Relaxed structures: P-3m1 MgCl2(0001) on P-421m BaTe3(101)

14 cells of MgCl2(0001) on 2 of BaTe3(101), with [5-4-10] along [10-1]; the film is strained by −3.8% and −4.7% in the plane and +4.1% along its normal. The learned potential PET-MAD placed the film on the substrate, for up to three pairs of terminations. DFT then relaxed up to 6 Å on each side of the interface, with the rest of the substrate held and the rest of the film rigid, and the same atoms of each slab alone.

The interface (24 Ba, 112 Cl, 56 Mg and 72 Te atoms), relaxed in r2SCAN+rVV10:
264
Lattice="0 9.1174 0 -15.9417 0 0 0 0 60.48" pbc="T T F"
Te -10.32 1.037 7.068
Te -2.35 1.037 7.068
Ba -11.868 7.283 8.248
Ba -3.897 7.283 8.248
Te -15.809 6.874 8.545
Te -7.838 6.874 8.545
Te -13.492 4.04 8.604
Te -5.521 4.04 8.604
Te -9.587 4.738 9.033
Te -1.616 4.738 9.033
Te -11.79 1.899 9.264
Te -3.819 1.899 9.264
Ba -7.992 1.724 9.795
Ba -0.021 1.724 9.795
Te -14.264 7.636 10.746
Te -6.293 7.636 10.746
Te -10.255 8.207 11.125
Te -2.284 8.207 11.125
Ba -11.958 5.025 11.81
Ba -3.987 5.025 11.81
Te -15.928 4.834 12.277
Te -7.957 4.834 12.277
Te -13.557 1.945 12.593
Te -5.586 1.945 12.593
Te -9.572 2.645 12.945
Te -1.601 2.645 12.945
Te -11.956 8.857 13.267
Te -3.985 8.857 13.267
Ba -7.971 8.596 13.736
Ba 0 8.596 13.736
Te -14.341 5.444 14.5
Te -6.37 5.444 14.5
Te -10.356 6.114 14.908
Te -2.385 6.114 14.908
Ba -11.956 2.963 15.671
Ba -3.985 2.963 15.671
Te -7.971 2.702 16.141
Te 0 2.702 16.141
Te -13.557 8.913 16.462
Te -5.586 8.913 16.462
Te -9.572 0.496 16.815
Te -1.601 0.496 16.815
Te -11.956 6.708 17.136
Te -3.985 6.708 17.136
Ba -7.971 6.447 17.606
Ba 0 6.447 17.606
Te -14.341 3.295 18.369
Te -6.37 3.295 18.369
Te -10.356 3.965 18.778
Te -2.385 3.965 18.778
Ba -11.956 0.814 19.541
Ba -3.985 0.814 19.541
Te -7.971 0.553 20.011
Te 0 0.553 20.011
Te -13.557 6.764 20.332
Te -5.586 6.764 20.332
Te -9.572 7.465 20.685
Te -1.601 7.465 20.685
Te -11.956 4.559 21.006
Te -3.985 4.559 21.006
Ba -7.971 4.298 21.476
Ba 0 4.298 21.476
Te -14.341 1.146 22.239
Te -6.37 1.146 22.239
Te -10.356 1.816 22.648
Te -2.385 1.816 22.648
Ba -11.956 7.782 23.411
Ba -3.985 7.782 23.411
Te -7.971 7.521 23.881
Te 0 7.521 23.881
Te -13.557 4.615 24.202
Te -5.586 4.615 24.202
Te -9.578 5.315 24.523
Te -1.602 5.305 24.492
Te -11.963 2.415 24.859
Te -3.998 2.41 24.857
Ba -15.918 2.203 25.425
Ba -7.962 2.211 25.433
Te -14.308 8.117 26.072
Te -6.341 8.121 26.068
Te -10.333 8.713 26.535
Te -2.367 8.716 26.508
Ba -11.954 5.43 27.31
Ba -3.935 5.418 27.257
Te -15.874 5.348 27.663
Te -7.88 5.365 27.695
Te -13.546 2.389 28.334
Te -5.586 2.412 28.277
Te -1.515 3.204 28.545
Te -9.478 3.237 28.589
Te -3.84 0.314 28.74
Te -11.801 0.281 28.775
Ba -15.921 9.074 29.053
Ba -7.933 9.071 29.068
Te -14.317 6.105 29.806
Te -6.22 6.145 29.758
Cl -15.671 0.436 32.682
Cl -12.251 1.092 32.746
Cl -8.836 1.738 32.731
Cl -5.429 2.411 32.74
Cl -2.016 3.056 32.724
Cl -11.126 4.37 32.748
Cl -3.156 8.911 32.732
Cl -14.528 3.703 32.752
Cl -7.731 4.994 32.801
Cl -4.282 5.669 32.765
Cl -0.88 6.321 32.755
Cl -13.36 6.987 32.832
Cl -9.973 7.62 32.757
Cl -6.572 8.285 32.758
Mg -1.643 1.11 34.142
Mg -0.489 4.349 34.146
Mg -5.043 0.466 34.176
Mg -14.143 1.764 34.158
Mg -10.741 2.414 34.151
Mg -7.316 3.055 34.186
Mg -3.902 3.707 34.162
Mg -13.012 4.995 34.194
Mg -9.605 5.646 34.199
Mg -6.188 6.293 34.177
Mg -2.77 6.955 34.189
Mg -15.296 7.596 34.188
Mg -11.864 8.277 34.23
Mg -8.46 8.917 34.206
Cl -10.352 0.463 35.613
Cl -6.937 1.104 35.613
Cl -3.522 1.751 35.594
Cl -0.112 2.381 35.568
Cl -12.628 3.043 35.608
Cl -9.227 3.677 35.612
Cl -5.79 4.348 35.613
Cl -2.375 4.995 35.602
Cl -14.921 5.642 35.61
Cl -11.483 6.305 35.634
Cl -8.075 6.962 35.615
Cl -4.671 7.619 35.596
Cl -1.247 8.281 35.582
Cl -13.797 8.934 35.604
Cl -15.665 0.423 38.749
Cl -12.248 1.075 38.749
Cl -8.832 1.726 38.749
Cl -5.416 2.377 38.749
Cl -2 3.028 38.749
Cl -14.526 3.68 38.749
Cl -11.11 4.331 38.749
Cl -7.694 4.982 38.749
Cl -4.278 5.633 38.749
Cl -0.862 6.285 38.749
Cl -13.387 6.936 38.749
Cl -9.971 7.587 38.749
Cl -6.555 8.238 38.749
Cl -3.139 8.89 38.749
Mg -5.035 0.421 40.173
Mg -1.619 1.073 40.173
Mg -14.145 1.724 40.173
Mg -10.728 2.375 40.173
Mg -7.312 3.026 40.173
Mg -3.896 3.678 40.173
Mg -0.48 4.329 40.173
Mg -13.006 4.98 40.173
Mg -9.59 5.631 40.173
Mg -6.174 6.282 40.173
Mg -2.758 6.934 40.173
Mg -15.283 7.585 40.173
Mg -11.867 8.236 40.173
Mg -8.451 8.887 40.173
Cl -10.348 0.418 41.598
Cl -6.931 1.069 41.598
Cl -3.515 1.721 41.598
Cl -0.099 2.372 41.598
Cl -12.625 3.023 41.598
Cl -9.209 3.675 41.598
Cl -5.793 4.326 41.598
Cl -2.377 4.977 41.598
Cl -14.902 5.628 41.598
Cl -11.486 6.279 41.598
Cl -8.07 6.931 41.598
Cl -4.654 7.582 41.598
Cl -1.238 8.233 41.598
Cl -13.764 8.884 41.598
Cl -15.665 0.423 44.832
Cl -12.248 1.075 44.832
Cl -8.832 1.726 44.832
Cl -5.416 2.377 44.832
Cl -2 3.028 44.832
Cl -14.526 3.68 44.832
Cl -11.11 4.331 44.832
Cl -7.694 4.982 44.832
Cl -4.278 5.633 44.832
Cl -0.862 6.285 44.832
Cl -13.387 6.936 44.832
Cl -9.971 7.587 44.832
Cl -6.555 8.238 44.832
Cl -3.139 8.89 44.832
Mg -5.035 0.421 46.257
Mg -1.619 1.073 46.257
Mg -14.145 1.724 46.257
Mg -10.728 2.375 46.257
Mg -7.312 3.026 46.257
Mg -3.896 3.678 46.257
Mg -0.48 4.329 46.257
Mg -13.006 4.98 46.257
Mg -9.59 5.631 46.257
Mg -6.174 6.282 46.257
Mg -2.758 6.934 46.257
Mg -15.283 7.585 46.257
Mg -11.867 8.236 46.257
Mg -8.451 8.887 46.257
Cl -10.348 0.418 47.681
Cl -6.931 1.069 47.681
Cl -3.515 1.721 47.681
Cl -0.099 2.372 47.681
Cl -12.625 3.023 47.681
Cl -9.209 3.675 47.681
Cl -5.793 4.326 47.681
Cl -2.377 4.977 47.681
Cl -14.902 5.628 47.681
Cl -11.486 6.279 47.681
Cl -8.07 6.931 47.681
Cl -4.654 7.582 47.681
Cl -1.238 8.233 47.681
Cl -13.764 8.884 47.681
Cl -15.651 0.421 50.782
Cl -12.235 1.072 50.782
Cl -8.819 1.723 50.782
Cl -5.403 2.374 50.782
Cl -1.987 3.026 50.782
Cl -14.512 3.677 50.782
Cl -11.096 4.328 50.782
Cl -7.68 4.979 50.782
Cl -4.264 5.631 50.782
Cl -0.848 6.282 50.782
Cl -13.374 6.933 50.782
Cl -9.957 7.584 50.782
Cl -6.541 8.236 50.782
Cl -3.125 8.887 50.782
Mg -5.024 0.417 52.206
Mg -1.607 1.068 52.206
Mg -14.133 1.72 52.206
Mg -10.717 2.371 52.206
Mg -7.301 3.022 52.206
Mg -3.885 3.673 52.206
Mg -0.469 4.324 52.206
Mg -12.995 4.976 52.206
Mg -9.578 5.627 52.206
Mg -6.162 6.278 52.206
Mg -2.746 6.929 52.206
Mg -15.272 7.581 52.206
Mg -11.856 8.232 52.206
Mg -8.44 8.883 52.206
Cl -10.335 0.412 53.638
Cl -6.919 1.063 53.638
Cl -3.503 1.715 53.638
Cl -0.087 2.366 53.638
Cl -12.612 3.017 53.638
Cl -9.196 3.668 53.638
Cl -5.78 4.32 53.638
Cl -2.364 4.971 53.638
Cl -14.89 5.622 53.638
Cl -11.474 6.273 53.638
Cl -8.058 6.925 53.638
Cl -4.642 7.576 53.638
Cl -1.226 8.227 53.638
Cl -13.751 8.878 53.638

The strained slab of P-3m1 MgCl2(0001) alone (112 Cl and 56 Mg atoms), relaxed in r2SCAN+rVV10:
168
Lattice="0 9.1174 0 -15.9417 0 0 0 0 34.56" pbc="T T F"
Cl -15.675 0.439 6.862
Cl -12.261 1.091 6.862
Cl -8.845 1.743 6.862
Cl -5.428 2.394 6.863
Cl -2.012 3.045 6.862
Cl -14.537 3.695 6.862
Cl -11.122 4.346 6.862
Cl -7.706 4.998 6.862
Cl -4.289 5.649 6.862
Cl -0.873 6.299 6.862
Cl -13.399 6.951 6.862
Cl -9.983 7.602 6.862
Cl -6.567 8.254 6.863
Cl -3.151 8.905 6.862
Mg -5.047 0.439 8.293
Mg -1.63 1.089 8.293
Mg -14.157 1.741 8.293
Mg -10.741 2.392 8.293
Mg -7.324 3.043 8.293
Mg -3.908 3.695 8.293
Mg -0.491 4.345 8.293
Mg -13.018 4.997 8.293
Mg -9.602 5.648 8.293
Mg -6.186 6.299 8.293
Mg -2.769 6.951 8.293
Mg -15.296 7.601 8.293
Mg -11.88 8.253 8.293
Mg -8.464 8.905 8.292
Cl -10.359 0.434 9.714
Cl -6.942 1.085 9.714
Cl -3.525 1.736 9.714
Cl -0.11 2.387 9.716
Cl -12.636 3.039 9.715
Cl -9.22 3.69 9.714
Cl -5.803 4.342 9.714
Cl -2.386 4.993 9.715
Cl -14.912 5.644 9.716
Cl -11.497 6.295 9.714
Cl -8.081 6.947 9.714
Cl -4.664 7.598 9.714
Cl -1.248 8.249 9.715
Cl -13.775 8.9 9.715
Cl -15.674 0.436 12.809
Cl -12.258 1.087 12.809
Cl -8.842 1.738 12.809
Cl -5.426 2.389 12.809
Cl -2.01 3.041 12.809
Cl -14.536 3.692 12.809
Cl -11.12 4.343 12.809
Cl -7.704 4.994 12.809
Cl -4.287 5.646 12.809
Cl -0.871 6.297 12.809
Cl -13.397 6.948 12.809
Cl -9.981 7.599 12.809
Cl -6.565 8.251 12.809
Cl -3.149 8.902 12.809
Mg -5.045 0.433 14.233
Mg -1.629 1.085 14.233
Mg -14.154 1.736 14.233
Mg -10.738 2.387 14.233
Mg -7.322 3.038 14.233
Mg -3.906 3.69 14.233
Mg -0.49 4.341 14.233
Mg -13.016 4.992 14.233
Mg -9.6 5.643 14.233
Mg -6.183 6.295 14.233
Mg -2.767 6.946 14.233
Mg -15.293 7.597 14.233
Mg -11.877 8.248 14.233
Mg -8.461 8.9 14.233
Cl -10.357 0.43 15.658
Cl -6.941 1.082 15.658
Cl -3.525 1.733 15.658
Cl -0.109 2.384 15.658
Cl -12.635 3.035 15.658
Cl -9.219 3.687 15.658
Cl -5.803 4.338 15.658
Cl -2.386 4.989 15.658
Cl -14.912 5.64 15.658
Cl -11.496 6.292 15.658
Cl -8.08 6.943 15.658
Cl -4.664 7.594 15.658
Cl -1.248 8.245 15.658
Cl -13.773 8.897 15.658
Cl -15.674 0.436 18.892
Cl -12.258 1.087 18.892
Cl -8.842 1.738 18.892
Cl -5.426 2.389 18.892
Cl -2.01 3.041 18.892
Cl -14.536 3.692 18.892
Cl -11.12 4.343 18.892
Cl -7.704 4.994 18.892
Cl -4.287 5.646 18.892
Cl -0.871 6.297 18.892
Cl -13.397 6.948 18.892
Cl -9.981 7.599 18.892
Cl -6.565 8.251 18.892
Cl -3.149 8.902 18.892
Mg -5.045 0.433 20.317
Mg -1.629 1.085 20.317
Mg -14.154 1.736 20.317
Mg -10.738 2.387 20.317
Mg -7.322 3.038 20.317
Mg -3.906 3.69 20.317
Mg -0.49 4.341 20.317
Mg -13.016 4.992 20.317
Mg -9.6 5.643 20.317
Mg -6.183 6.295 20.317
Mg -2.767 6.946 20.317
Mg -15.293 7.597 20.317
Mg -11.877 8.248 20.317
Mg -8.461 8.9 20.317
Cl -10.357 0.43 21.741
Cl -6.941 1.082 21.741
Cl -3.525 1.733 21.741
Cl -0.109 2.384 21.741
Cl -12.635 3.035 21.741
Cl -9.219 3.687 21.741
Cl -5.803 4.338 21.741
Cl -2.386 4.989 21.741
Cl -14.912 5.64 21.741
Cl -11.496 6.292 21.741
Cl -8.08 6.943 21.741
Cl -4.664 7.594 21.741
Cl -1.248 8.245 21.741
Cl -13.773 8.897 21.741
Cl -15.661 0.433 24.842
Cl -12.245 1.084 24.842
Cl -8.829 1.735 24.842
Cl -5.412 2.386 24.842
Cl -1.996 3.038 24.842
Cl -14.522 3.689 24.842
Cl -11.106 4.34 24.842
Cl -7.69 4.992 24.842
Cl -4.274 5.643 24.842
Cl -0.858 6.294 24.842
Cl -13.383 6.945 24.842
Cl -9.967 7.596 24.842
Cl -6.551 8.248 24.842
Cl -3.135 8.899 24.842
Mg -5.033 0.429 26.266
Mg -1.617 1.08 26.266
Mg -14.143 1.732 26.266
Mg -10.727 2.383 26.266
Mg -7.311 3.034 26.266
Mg -3.895 3.685 26.266
Mg -0.479 4.337 26.266
Mg -13.004 4.988 26.266
Mg -9.588 5.639 26.266
Mg -6.172 6.29 26.266
Mg -2.756 6.942 26.266
Mg -15.282 7.593 26.266
Mg -11.866 8.244 26.266
Mg -8.45 8.895 26.266
Cl -10.345 0.424 27.698
Cl -6.929 1.076 27.698
Cl -3.513 1.727 27.698
Cl -0.097 2.378 27.698
Cl -12.622 3.029 27.698
Cl -9.206 3.681 27.698
Cl -5.79 4.332 27.698
Cl -2.374 4.983 27.698
Cl -14.9 5.634 27.698
Cl -11.484 6.286 27.698
Cl -8.068 6.937 27.698
Cl -4.652 7.588 27.698
Cl -1.235 8.239 27.698
Cl -13.761 8.89 27.698
